Relaxed structures: P6/mmm NbB2(10-11) on P-4m2 HgCdTe2(100) [zincblende (110)]

9 cells of NbB2(10-11) on 4 of HgCdTe2(100), with [1-210] along [010]; the film is strained by +2.4% and −0.8% in the plane and +0.1% along its normal. The learned potential PET-MAD placed the film on the substrate, for up to three pairs of terminations. DFT then relaxed up to 6 Å on each side of the interface, with the rest of the substrate held and the rest of the film rigid, and the same atoms of each slab alone.

The interface (108 B, 20 Cd, 20 Hg, 54 Nb and 40 Te atoms), relaxed in r2SCAN+rVV10:
242
Lattice="-9.2178 0 0 -4.6089 -13.1103 0 0 0 48" pbc="T T F"
Te -9.214 -11.6 6.912
Te -4.606 -11.6 6.912
Te -9.215 -5.045 6.912
Te -4.606 -5.045 6.912
Cd -11.519 -10.264 7.732
Cd -6.91 -10.264 7.732
Cd -6.91 -3.709 7.732
Cd -2.301 -3.709 7.732
Hg -9.215 -12.99 9.335
Hg -4.606 -12.99 9.335
Hg -9.215 -6.435 9.335
Hg -4.606 -6.435 9.335
Te -11.521 -8.135 9.503
Te -6.912 -8.135 9.503
Te -6.912 -1.58 9.503
Te -2.304 -1.58 9.503
Te -9.218 -11.464 11.757
Te -4.609 -11.464 11.757
Cd -11.522 -9.833 11.757
Cd -6.913 -9.833 11.757
Te -9.218 -4.909 11.757
Te -4.609 -4.909 11.757
Cd -6.913 -3.278 11.757
Cd -2.304 -3.278 11.757
Te -11.522 -8.201 14.062
Te -6.913 -8.201 14.062
Hg -9.218 -6.555 14.062
Hg -4.609 -6.555 14.062
Te -6.913 -1.646 14.062
Te -2.304 -1.646 14.062
Hg -4.609 0 14.062
Hg 0 0 14.062
Te -9.218 -11.464 16.366
Te -4.609 -11.464 16.366
Cd -11.522 -9.833 16.366
Cd -6.913 -9.833 16.366
Te -9.218 -4.909 16.366
Te -4.609 -4.909 16.366
Cd -6.913 -3.278 16.366
Cd -2.304 -3.278 16.366
Te -11.522 -8.201 18.671
Te -6.913 -8.201 18.671
Hg -9.218 -6.555 18.671
Hg -4.609 -6.555 18.671
Te -6.913 -1.646 18.671
Te -2.304 -1.646 18.671
Hg -4.609 0 18.671
Hg 0 0 18.671
Te -9.218 -11.464 20.975
Te -4.609 -11.464 20.975
Cd -11.522 -9.833 20.975
Cd -6.913 -9.833 20.975
Te -9.218 -4.909 20.975
Te -4.609 -4.909 20.975
Cd -6.913 -3.278 20.975
Cd -2.304 -3.278 20.975
Te -11.522 -8.201 23.279
Te -6.913 -8.201 23.279
Hg -9.218 -6.555 23.279
Hg -4.609 -6.555 23.279
Te -6.913 -1.646 23.279
Te -2.304 -1.646 23.279
Hg -4.609 0 23.279
Hg 0 0 23.279
Cd -2.151 -3.519 25.382
Te -9.26 -11.3 25.523
Te -4.703 -11.336 25.596
Te -4.559 -5.006 25.597
Cd -6.851 -3.321 25.556
Cd -6.962 -9.635 25.715
Te -9.09 -5.099 25.689
Cd -11.633 -9.651 25.825
Te -7.017 -1.348 27.567
Te -2.574 -2.115 27.822
Te -10.644 -7.914 27.92
Hg -8.937 -12.495 27.981
Hg -5.482 -12.493 27.986
Te -7.141 -7.74 28.026
Hg -4.198 -6.322 28.008
Hg -8.893 -3.462 28.05
B -10.349 -8.962 29.937
B -7.258 -8.96 29.958
B -8.8 -4.568 30.043
B -4.188 -8.894 30.124
B -2.643 -4.491 30.134
B -5.721 -4.442 30.083
B -7.257 -0.083 30.102
B -4.184 -0.14 30.103
B -1.11 -0.133 30.117
Nb -8.775 -6.954 30.439
Nb -5.699 -6.977 30.427
Nb -2.671 -6.983 30.408
Nb -4.145 -2.613 30.418
Nb -1.171 -2.578 30.439
Nb -7.215 -2.535 30.402
Nb -10.355 -11.357 30.491
Nb -7.246 -11.334 30.492
Nb -4.173 -11.341 30.5
B -11.885 -9.495 30.548
B -10.342 -5.101 30.548
B -7.24 -5.065 30.542
B -8.803 -9.478 30.558
B -5.71 -9.489 30.55
B -4.191 -5.037 30.568
B -8.787 -0.702 30.625
B -5.72 -0.702 30.635
B -2.649 -0.686 30.694
B -11.862 -10.584 32.117
B -8.796 -10.579 32.087
B -5.727 -10.588 32.112
B -10.332 -6.229 32.078
B -7.257 -6.224 32.075
B -4.184 -6.216 32.084
B -8.79 -1.861 32.085
B -5.715 -1.854 32.095
B -2.654 -1.848 32.115
Nb -10.328 -8.695 32.425
Nb -7.263 -8.698 32.432
Nb -8.795 -4.319 32.411
Nb -11.867 -13.062 32.504
Nb -8.796 -13.05 32.495
Nb -5.719 -13.064 32.498
Nb -4.186 -8.689 32.48
Nb -5.723 -4.312 32.469
Nb -2.645 -4.329 32.48
B -10.329 -11.167 32.8
B -7.258 -11.161 32.801
B -4.186 -11.171 32.803
B -8.792 -6.795 32.781
B -5.721 -6.793 32.779
B -2.649 -6.796 32.779
B -7.256 -2.43 32.782
B -4.185 -2.429 32.788
B -1.109 -2.426 32.798
B -13.403 -12.32 34.208
B -10.332 -12.318 34.204
B -7.259 -12.322 34.201
B -8.796 -7.96 34.17
B -5.729 -7.953 34.183
B -11.862 -7.947 34.184
B -10.325 -3.594 34.187
B -7.264 -3.59 34.185
B -4.187 -3.586 34.191
Nb -8.805 -10.423 34.54
Nb -7.264 -6.05 34.536
Nb -10.329 -6.048 34.544
Nb -5.723 -1.693 34.546
Nb -2.649 -1.703 34.54
Nb -11.871 -10.418 34.556
Nb -5.726 -10.425 34.551
Nb -4.19 -6.057 34.551
Nb -8.794 -1.706 34.553
B -11.87 -12.898 34.876
B -8.797 -12.898 34.876
B -5.725 -12.898 34.876
B -10.334 -8.528 34.876
B -7.261 -8.528 34.876
B -4.188 -8.528 34.876
B -8.797 -4.158 34.876
B -5.725 -4.158 34.876
B -2.652 -4.158 34.876
B -10.334 -9.679 36.269
B -7.261 -9.679 36.269
B -4.188 -9.679 36.269
B -8.797 -5.309 36.269
B -5.725 -5.309 36.269
B -2.652 -5.309 36.269
B -7.261 -0.939 36.269
B -4.188 -0.939 36.269
B -1.116 -0.939 36.269
Nb -13.405 -12.127 36.617
Nb -10.333 -12.127 36.617
Nb -7.26 -12.127 36.617
Nb -11.869 -7.757 36.617
Nb -8.796 -7.757 36.617
Nb -5.724 -7.757 36.617
Nb -10.333 -3.387 36.617
Nb -7.26 -3.387 36.617
Nb -4.188 -3.387 36.617
B -11.87 -10.226 36.965
B -8.797 -10.226 36.965
B -5.725 -10.226 36.965
B -10.334 -5.856 36.965
B -7.261 -5.856 36.965
B -4.188 -5.856 36.965
B -8.797 -1.486 36.965
B -5.725 -1.486 36.965
B -2.652 -1.486 36.965
B -11.87 -11.373 38.363
B -8.797 -11.373 38.363
B -5.725 -11.373 38.363
B -10.334 -7.003 38.363
B -7.261 -7.003 38.363
B -4.188 -7.003 38.363
B -8.797 -2.633 38.363
B -5.725 -2.633 38.363
B -2.652 -2.633 38.363
Nb -10.332 -9.461 38.692
Nb -7.26 -9.461 38.692
Nb -4.187 -9.461 38.692
Nb -8.796 -5.091 38.692
Nb -5.723 -5.091 38.692
Nb -2.651 -5.091 38.692
Nb -7.26 -0.72 38.692
Nb -4.187 -0.72 38.692
Nb -1.114 -0.72 38.692
B -13.405 -11.954 39.056
B -10.333 -11.954 39.056
B -7.26 -11.954 39.056
B -11.869 -7.584 39.056
B -8.796 -7.584 39.056
B -5.724 -7.584 39.056
B -10.333 -3.213 39.056
B -7.26 -3.213 39.056
B -4.188 -3.213 39.056
B -13.404 -13.072 40.655
B -10.332 -13.072 40.655
B -7.259 -13.072 40.655
Nb -11.868 -11.166 40.694
Nb -8.795 -11.166 40.694
Nb -5.722 -11.166 40.694
B -11.868 -8.702 40.655
B -8.796 -8.702 40.655
B -5.723 -8.702 40.655
Nb -10.331 -6.796 40.694
Nb -7.259 -6.796 40.694
Nb -4.186 -6.796 40.694
B -10.332 -4.332 40.655
B -7.259 -4.332 40.655
B -4.187 -4.332 40.655
Nb -8.795 -2.426 40.694
Nb -5.722 -2.426 40.694
Nb -2.65 -2.426 40.694
B -10.332 -9.344 41.072
B -7.26 -9.344 41.072
B -4.187 -9.344 41.072
B -8.796 -4.974 41.072
B -5.724 -4.974 41.072
B -2.651 -4.974 41.072
B -7.26 -0.604 41.072
B -4.187 -0.604 41.072
B -1.115 -0.604 41.072

The strained slab of P6/mmm NbB2(10-11) alone (108 B and 54 Nb atoms), relaxed in r2SCAN+rVV10:
162
Lattice="-9.2178 0 0 -4.6089 -13.1103 0 0 0 24" pbc="T T F"
B -10.332 -8.778 6.505
B -7.26 -8.778 6.505
B -4.187 -8.778 6.505
B -8.796 -4.407 6.505
B -5.724 -4.407 6.505
B -2.651 -4.407 6.505
B -7.26 -0.037 6.505
B -4.187 -0.037 6.505
B -1.115 -0.037 6.505
Nb -10.33 -11.292 6.9
Nb -7.257 -11.292 6.9
Nb -4.185 -11.292 6.9
B -11.868 -9.398 6.871
B -8.796 -9.398 6.872
B -5.723 -9.398 6.872
Nb -8.794 -6.922 6.9
Nb -5.721 -6.922 6.9
Nb -2.648 -6.922 6.9
B -10.332 -5.027 6.872
B -7.26 -5.027 6.872
B -4.187 -5.027 6.872
Nb -7.257 -2.552 6.9
Nb -4.185 -2.552 6.9
Nb -1.112 -2.552 6.9
B -8.796 -0.657 6.872
B -5.723 -0.657 6.872
B -2.651 -0.657 6.872
B -11.868 -10.539 8.529
B -8.795 -10.539 8.529
B -5.723 -10.539 8.529
B -10.331 -6.168 8.529
B -7.259 -6.168 8.529
B -4.186 -6.168 8.529
B -8.795 -1.798 8.529
B -5.723 -1.798 8.529
B -2.65 -1.798 8.529
Nb -11.868 -13.024 8.897
Nb -8.796 -13.024 8.897
Nb -5.723 -13.024 8.897
Nb -10.332 -8.653 8.897
Nb -7.26 -8.653 8.897
Nb -4.187 -8.653 8.897
Nb -8.796 -4.283 8.897
Nb -5.723 -4.283 8.897
Nb -2.651 -4.283 8.897
B -10.332 -11.127 9.214
B -7.259 -11.127 9.214
B -4.186 -11.127 9.214
B -8.795 -6.757 9.214
B -5.723 -6.757 9.214
B -2.65 -6.757 9.214
B -7.259 -2.387 9.214
B -4.186 -2.387 9.214
B -1.114 -2.387 9.214
B -13.405 -12.293 10.609
B -10.333 -12.293 10.609
B -7.26 -12.293 10.609
B -11.869 -7.923 10.609
B -8.796 -7.923 10.609
B -5.724 -7.923 10.609
B -10.333 -3.553 10.609
B -7.26 -3.553 10.609
B -4.188 -3.553 10.609
Nb -11.871 -10.402 10.973
Nb -8.799 -10.402 10.973
Nb -5.726 -10.402 10.973
Nb -10.335 -6.032 10.973
Nb -7.262 -6.031 10.973
Nb -4.19 -6.032 10.973
Nb -8.799 -1.661 10.973
Nb -5.726 -1.661 10.973
Nb -2.653 -1.661 10.973
B -11.872 -12.863 11.303
B -8.799 -12.863 11.303
B -5.727 -12.863 11.303
B -10.336 -8.493 11.303
B -7.263 -8.493 11.303
B -4.191 -8.493 11.303
B -8.799 -4.123 11.303
B -5.727 -4.123 11.303
B -2.654 -4.123 11.303
B -10.336 -9.644 12.696
B -7.263 -9.644 12.696
B -4.191 -9.644 12.696
B -8.799 -5.274 12.696
B -5.727 -5.274 12.696
B -2.654 -5.274 12.696
B -7.263 -0.904 12.696
B -4.191 -0.904 12.696
B -1.118 -0.904 12.696
Nb -13.408 -12.092 13.044
Nb -10.335 -12.092 13.044
Nb -7.262 -12.092 13.044
Nb -11.871 -7.722 13.044
Nb -8.799 -7.722 13.044
Nb -5.726 -7.722 13.044
Nb -10.335 -3.352 13.044
Nb -7.262 -3.352 13.044
Nb -4.19 -3.352 13.044
B -11.872 -10.191 13.392
B -8.799 -10.191 13.392
B -5.727 -10.191 13.392
B -10.336 -5.821 13.392
B -7.263 -5.821 13.392
B -4.191 -5.821 13.392
B -8.799 -1.451 13.392
B -5.727 -1.451 13.392
B -2.654 -1.451 13.392
B -11.872 -11.338 14.79
B -8.799 -11.338 14.79
B -5.727 -11.338 14.79
B -10.336 -6.968 14.79
B -7.263 -6.968 14.79
B -4.191 -6.968 14.79
B -8.799 -2.598 14.79
B -5.727 -2.598 14.79
B -2.654 -2.598 14.79
Nb -10.334 -9.426 15.119
Nb -7.262 -9.426 15.119
Nb -4.189 -9.426 15.119
Nb -8.798 -5.056 15.119
Nb -5.726 -5.056 15.119
Nb -2.653 -5.056 15.119
Nb -7.262 -0.685 15.119
Nb -4.189 -0.685 15.119
Nb -1.117 -0.685 15.119
B -10.335 -11.919 15.483
B -7.262 -11.919 15.483
B -4.19 -11.919 15.483
B -8.799 -7.549 15.483
B -5.726 -7.549 15.483
B -2.653 -7.549 15.483
B -7.262 -3.179 15.483
B -4.19 -3.179 15.483
B -1.117 -3.179 15.483
B -13.407 -13.037 17.082
B -10.334 -13.037 17.082
B -7.261 -13.037 17.082
Nb -11.87 -11.131 17.12
Nb -8.797 -11.131 17.12
Nb -5.725 -11.131 17.12
B -11.87 -8.667 17.082
B -8.798 -8.667 17.082
B -5.725 -8.667 17.082
Nb -10.334 -6.761 17.12
Nb -7.261 -6.761 17.12
Nb -4.188 -6.761 17.12
B -10.334 -4.297 17.082
B -7.261 -4.297 17.082
B -4.189 -4.297 17.082
Nb -8.797 -2.391 17.12
Nb -5.725 -2.391 17.12
Nb -2.652 -2.391 17.12
B -10.335 -9.309 17.499
B -7.262 -9.309 17.499
B -4.189 -9.309 17.499
B -8.798 -4.939 17.499
B -5.726 -4.939 17.499
B -2.653 -4.939 17.499
B -7.262 -0.569 17.499
B -4.189 -0.569 17.499
B -1.117 -0.569 17.499

The interface (108 B, 20 Cd, 20 Hg, 54 Nb and 40 Te atoms), relaxed in r2SCAN+rVV10:
242
Lattice="-9.2178 0 0 -4.6089 -13.1103 0 0 0 48" pbc="T T F"
Te -11.525 -8.332 6.886
Te -6.916 -8.332 6.886
Te -6.916 -1.777 6.886
Te -2.307 -1.777 6.886
Hg -9.219 -7.005 7.684
Hg -4.61 -7.005 7.684
Hg -9.219 -0.45 7.684
Hg -4.61 -0.45 7.684
Cd -11.52 -9.752 9.326
Cd -6.911 -9.752 9.326
Cd -6.911 -3.197 9.326
Cd -2.302 -3.197 9.326
Te -9.216 -11.406 9.428
Te -4.607 -11.406 9.428
Te -9.216 -4.851 9.428
Te -4.607 -4.851 9.428
Te -11.522 -8.201 11.708
Te -6.913 -8.201 11.708
Hg -9.218 -6.555 11.708
Hg -4.609 -6.555 11.708
Te -6.913 -1.646 11.708
Te -2.304 -1.646 11.708
Hg -4.609 0 11.708
Hg 0 0 11.708
Te -9.218 -11.464 14.013
Te -4.609 -11.464 14.013
Cd -11.522 -9.833 14.013
Cd -6.913 -9.833 14.013
Te -9.218 -4.909 14.013
Te -4.609 -4.909 14.013
Cd -6.913 -3.278 14.013
Cd -2.304 -3.278 14.013
Te -11.522 -8.201 16.317
Te -6.913 -8.201 16.317
Hg -9.218 -6.555 16.317
Hg -4.609 -6.555 16.317
Te -6.913 -1.646 16.317
Te -2.304 -1.646 16.317
Hg -4.609 0 16.317
Hg 0 0 16.317
Te -9.218 -11.464 18.622
Te -4.609 -11.464 18.622
Cd -11.522 -9.833 18.622
Cd -6.913 -9.833 18.622
Te -9.218 -4.909 18.622
Te -4.609 -4.909 18.622
Cd -6.913 -3.278 18.622
Cd -2.304 -3.278 18.622
Te -11.522 -8.201 20.926
Te -6.913 -8.201 20.926
Hg -9.218 -6.555 20.926
Hg -4.609 -6.555 20.926
Te -6.913 -1.646 20.926
Te -2.304 -1.646 20.926
Hg -4.609 0 20.926
Hg 0 0 20.926
Te -9.218 -11.464 23.23
Te -4.609 -11.464 23.23
Cd -11.522 -9.833 23.23
Cd -6.913 -9.833 23.23
Te -9.218 -4.909 23.23
Te -4.609 -4.909 23.23
Cd -6.913 -3.278 23.23
Cd -2.304 -3.278 23.23
Hg -4.817 -0.393 25.158
Te -11.35 -8.027 25.318
Hg -4.611 -6.737 25.34
Te -6.885 -8.369 25.612
Hg -8.941 -6.43 25.617
Te -2.39 -1.652 25.592
Te -7.215 -1.615 25.559
Hg -5.084 -12.649 25.925
Te -9.363 -4.741 27.715
Te -4.779 -5.439 27.817
Cd -6.796 -3.207 27.835
Te -12.91 -11.209 27.927
Cd -2.748 -3.269 27.875
Cd -11.207 -8.591 27.963
Te -9.257 -11.059 28.074
Cd -6.423 -9.458 28.126
B -12.536 -12.229 29.982
B -9.442 -12.245 30.011
B -10.977 -7.773 30.083
B -7.909 -7.742 30.112
B -6.376 -3.391 30.141
B -6.375 -12.177 30.165
B -4.825 -7.786 30.161
B -9.443 -3.371 30.166
B -3.292 -3.387 30.154
Nb -9.425 -5.838 30.445
Nb -10.949 -10.251 30.491
Nb -7.899 -10.268 30.498
Nb -4.84 -10.284 30.471
Nb -6.334 -5.9 30.457
Nb -3.339 -5.876 30.463
Nb -7.921 -1.536 30.527
Nb -4.83 -1.524 30.529
Nb -1.755 -1.53 30.532
B -10.993 -12.765 30.584
B -7.897 -12.779 30.601
B -4.851 -12.781 30.593
B -3.31 -8.367 30.625
B -9.425 -8.337 30.622
B -6.374 -8.347 30.571
B -7.907 -3.993 30.674
B -4.836 -3.975 30.697
B -1.757 -4 30.668
B -12.518 -9.527 32.129
B -9.442 -9.52 32.13
B -6.366 -9.516 32.133
B -10.979 -5.164 32.131
B -7.906 -5.158 32.132
B -4.834 -5.152 32.136
B -6.373 -0.762 32.129
B -9.438 -0.769 32.154
B -3.305 -0.774 32.15
Nb -12.509 -11.992 32.491
Nb -9.448 -12.005 32.494
Nb -6.37 -11.982 32.526
Nb -10.984 -7.629 32.451
Nb -7.903 -7.619 32.495
Nb -4.833 -7.634 32.508
Nb -3.296 -3.252 32.52
Nb -9.445 -3.249 32.544
Nb -6.374 -3.236 32.521
B -10.977 -10.094 32.829
B -7.904 -10.094 32.835
B -4.834 -10.096 32.832
B -9.443 -5.731 32.83
B -6.369 -5.732 32.822
B -3.296 -5.731 32.829
B -7.906 -1.354 32.839
B -1.762 -1.359 32.836
B -4.836 -1.349 32.844
B -10.982 -11.26 34.218
B -7.915 -11.254 34.226
B -4.831 -11.248 34.228
B -9.448 -6.895 34.224
B -6.374 -6.888 34.229
B -3.296 -6.897 34.223
B -7.908 -2.512 34.241
B -4.836 -2.517 34.236
B -1.765 -2.514 34.244
Nb -9.449 -9.356 34.584
Nb -6.374 -9.355 34.594
Nb -3.295 -9.352 34.589
Nb -7.907 -4.993 34.585
Nb -4.838 -5.003 34.571
Nb -1.764 -5.004 34.592
Nb -6.381 -0.625 34.585
Nb -3.303 -0.62 34.591
Nb -0.231 -0.617 34.595
B -12.52 -11.83 34.917
B -9.447 -11.83 34.917
B -6.375 -11.83 34.917
B -10.983 -7.46 34.917
B -7.911 -7.46 34.917
B -4.838 -7.46 34.917
B -9.447 -3.09 34.917
B -6.375 -3.09 34.917
B -3.302 -3.09 34.917
B -12.52 -12.981 36.31
B -9.447 -12.981 36.31
B -6.375 -12.981 36.31
B -10.983 -8.611 36.31
B -7.911 -8.611 36.31
B -4.838 -8.611 36.31
B -9.447 -4.241 36.31
B -6.375 -4.241 36.31
B -3.302 -4.241 36.31
Nb -10.983 -11.059 36.658
Nb -7.91 -11.059 36.658
Nb -4.838 -11.059 36.658
Nb -9.446 -6.689 36.658
Nb -6.374 -6.689 36.658
Nb -3.301 -6.689 36.658
Nb -7.91 -2.319 36.658
Nb -4.838 -2.319 36.658
Nb -1.765 -2.319 36.658
B -9.447 -9.158 37.006
B -6.375 -9.158 37.006
B -3.302 -9.158 37.006
B -7.911 -4.788 37.006
B -4.838 -4.788 37.006
B -1.766 -4.788 37.006
B -6.375 -0.418 37.006
B -3.302 -0.418 37.006
B -0.229 -0.418 37.006
B -12.52 -10.305 38.404
B -9.447 -10.305 38.404
B -6.375 -10.305 38.404
B -10.983 -5.935 38.404
B -7.911 -5.935 38.404
B -4.838 -5.935 38.404
B -9.447 -1.565 38.404
B -6.375 -1.565 38.404
B -3.302 -1.565 38.404
Nb -12.518 -12.763 38.733
Nb -9.446 -12.763 38.733
Nb -6.373 -12.763 38.733
Nb -10.982 -8.393 38.733
Nb -7.91 -8.393 38.733
Nb -4.837 -8.393 38.733
Nb -9.446 -4.023 38.733
Nb -6.373 -4.023 38.733
Nb -3.301 -4.023 38.733
B -10.983 -10.886 39.097
B -7.91 -10.886 39.097
B -4.838 -10.886 39.097
B -9.447 -6.516 39.097
B -6.374 -6.516 39.097
B -3.301 -6.516 39.097
B -7.91 -2.146 39.097
B -4.838 -2.146 39.097
B -1.765 -2.146 39.097
B -10.982 -12.004 40.696
B -7.909 -12.004 40.696
B -4.837 -12.004 40.696
Nb -12.518 -10.098 40.735
Nb -9.445 -10.098 40.735
Nb -6.372 -10.098 40.735
B -9.446 -7.634 40.696
B -6.373 -7.634 40.696
B -3.3 -7.634 40.696
Nb -10.981 -5.728 40.735
Nb -7.909 -5.728 40.735
Nb -4.836 -5.728 40.735
B -7.909 -3.264 40.696
B -4.837 -3.264 40.696
B -1.764 -3.264 40.696
Nb -9.445 -1.358 40.735
Nb -6.372 -1.358 40.735
Nb -3.3 -1.358 40.735
B -12.519 -12.646 41.113
B -9.446 -12.646 41.113
B -6.374 -12.646 41.113
B -10.982 -8.276 41.113
B -7.91 -8.276 41.113
B -4.837 -8.276 41.113
B -9.446 -3.906 41.113
B -6.374 -3.906 41.113
B -3.301 -3.906 41.113
